Relaxed structures from a DFT study of Ti on Hf's site in HfZrO4 (Pc); polar orthorhombic phase, Hf and Zr in alternate (001) planes

They can include metastable forms, forms that only their symmetry keeps from distorting, and reference structures, such as a clean host or a free molecule. Many lattices were held, and may come from another functional. Learned potentials proposed many of the starting structures, and made any amorphous part.

A supercell with the defect (23 Hf, 96 O, 1 Ti and 24 Zr atoms, charge -2, net moment 2 μB), relaxed in HSE06:
144
Lattice="-5.2731 -10.1022 5.0861 -5.25 5.0511 -10.1482 5.2808 -5.0511 -10.1641" pbc="T T T"
Zr -0.135 -1.185 -17.757
O -1.286 -4.779 -16.516
O -1.392 0.193 -16.483
O -0.682 -2.16 -15.915
Ti -2.397 -6.217 -15.18
Hf 0.179 -3.902 -15.237
Hf -2.423 -1.178 -15.212
O -3.808 -0.16 -13.967
O -1.175 0.191 -13.958
O -3.9 -5.222 -13.938
O -1.18 -4.791 -13.905
O -4.556 -7.935 -13.395
O 0.725 -2.862 -13.417
O -4.536 -2.844 -13.439
O -1.928 -2.155 -13.404
O -1.876 -7.243 -13.325
Zr -2.769 -8.898 -12.681
Zr -5.396 -6.212 -12.702
Zr -0.173 -6.232 -12.702
Zr -2.779 -3.91 -12.726
Zr 2.483 -3.868 -12.693
Zr -0.149 -1.197 -12.688
Zr -2.773 1.186 -12.678
O -4.033 -10.284 -11.4
O -1.397 -9.922 -11.408
O -4.025 -5.239 -11.394
O 1.234 -5.233 -11.414
O -1.402 -4.864 -11.387
O 3.865 -4.87 -11.418
O -4.039 -0.184 -11.411
O -1.412 0.175 -11.403
O -5.968 -7.243 -10.859
O -3.335 -2.858 -10.881
O 1.918 -2.857 -10.876
O -5.971 -2.202 -10.897
O -0.701 -2.193 -10.858
O -3.343 2.183 -10.863
O -3.333 -7.915 -10.84
O -0.69 -7.234 -10.832
Hf 0.19 -3.886 -10.153
Hf -2.444 -11.285 -10.147
Hf -5.073 -8.92 -10.144
Hf 0.203 -8.92 -10.143
Hf -2.431 -6.229 -10.141
Hf 2.831 -6.232 -10.145
Hf -5.06 -3.865 -10.139
Hf -2.45 -1.191 -10.147
Hf -5.079 1.167 -10.136
O -3.818 -10.282 -8.882
O -1.182 -9.921 -8.887
O -3.803 -5.234 -8.878
O 1.452 -5.224 -8.892
O -6.419 -4.895 -8.892
O -1.176 -4.875 -8.875
O 4.075 -4.879 -8.888
O -3.815 -0.169 -8.892
O -6.464 0.162 -8.901
O -1.186 0.177 -8.887
O 0.722 -7.913 -8.361
O -4.524 -2.862 -8.366
O -7.174 -2.21 -8.413
O -1.929 -12.283 -8.349
O -4.558 -7.926 -8.337
O -7.191 -7.235 -8.338
O -1.924 -7.229 -8.329
O 3.346 -7.239 -8.343
O 0.715 -2.871 -8.347
O -1.911 -2.178 -8.344
O -4.556 2.18 -8.342
Zr -0.136 -11.277 -7.599
Zr 2.501 -8.958 -7.577
Zr -2.784 -8.921 -7.607
Zr -5.415 -6.236 -7.603
Zr -0.137 -6.249 -7.602
Zr -2.778 -3.863 -7.605
Zr 2.494 -3.863 -7.615
Zr -5.453 -1.197 -7.566
Zr -0.141 -1.182 -7.612
Zr -2.785 1.175 -7.605
Zr -8.055 -3.813 -7.534
O 1.169 -10.207 -6.394
O -4.054 -10.281 -6.327
O -1.437 -9.926 -6.334
O -9.315 -5.278 -6.308
O -4.043 -5.232 -6.332
O 1.227 -5.222 -6.337
O -6.682 -4.909 -6.331
O -1.402 -4.867 -6.33
O -4.001 -0.21 -6.328
O -1.392 0.185 -6.335
O -5.958 -2.273 -5.891
O -0.733 -12.289 -5.79
O -3.356 -7.905 -5.79
O 1.922 -7.886 -5.794
O -5.991 -7.264 -5.791
O -0.718 -7.25 -5.798
O -8.664 -2.905 -5.82
O -3.32 -2.871 -5.784
O 1.923 -2.845 -5.798
O -0.708 -2.19 -5.797
O -3.353 2.192 -5.799
Hf 0.211 -13.958 -5.072
Hf -2.457 -11.279 -5.073
Hf -5.091 -8.929 -5.067
Hf 0.197 -8.945 -5.072
Hf -7.725 -6.232 -5.059
Hf -2.445 -6.227 -5.074
Hf -5.092 -3.865 -5.074
Hf 0.192 -3.868 -5.076
Hf -2.447 -1.174 -5.074
O -3.841 -10.287 -3.805
O -1.232 -9.904 -3.819
O -9.09 -5.234 -3.794
O -3.822 -5.242 -3.806
O -6.458 -4.877 -3.808
O -1.19 -4.869 -3.82
O -3.833 -0.178 -3.815
O -1.195 0.18 -3.814
O -1.929 -12.275 -3.272
O -4.567 -7.925 -3.271
O -7.195 -7.236 -3.259
O -1.933 -7.224 -3.275
O -4.549 -2.865 -3.288
O 0.703 -2.865 -3.271
O -1.925 -2.175 -3.271
Zr -2.79 -8.915 -2.536
Zr -5.425 -6.233 -2.526
Zr -0.15 -6.237 -2.543
Zr -2.793 -3.86 -2.541
Zr -0.152 -1.176 -2.53
O -1.41 -9.914 -1.263
O -4.051 -5.225 -1.262
O -1.415 -4.866 -1.269
O -4.037 -10.284 -1.249
O -3.366 -7.897 -0.741
O -5.992 -7.251 -0.714
O -3.35 -2.855 -0.726
O -0.726 -2.204 -0.715
Hf -2.442 -11.263 0.019
Hf -5.078 -8.922 0.017
Hf -2.451 -6.225 -0.011
O -3.826 -10.264 1.282
O -3.825 -5.237 1.253
O -4.579 -7.906 1.791
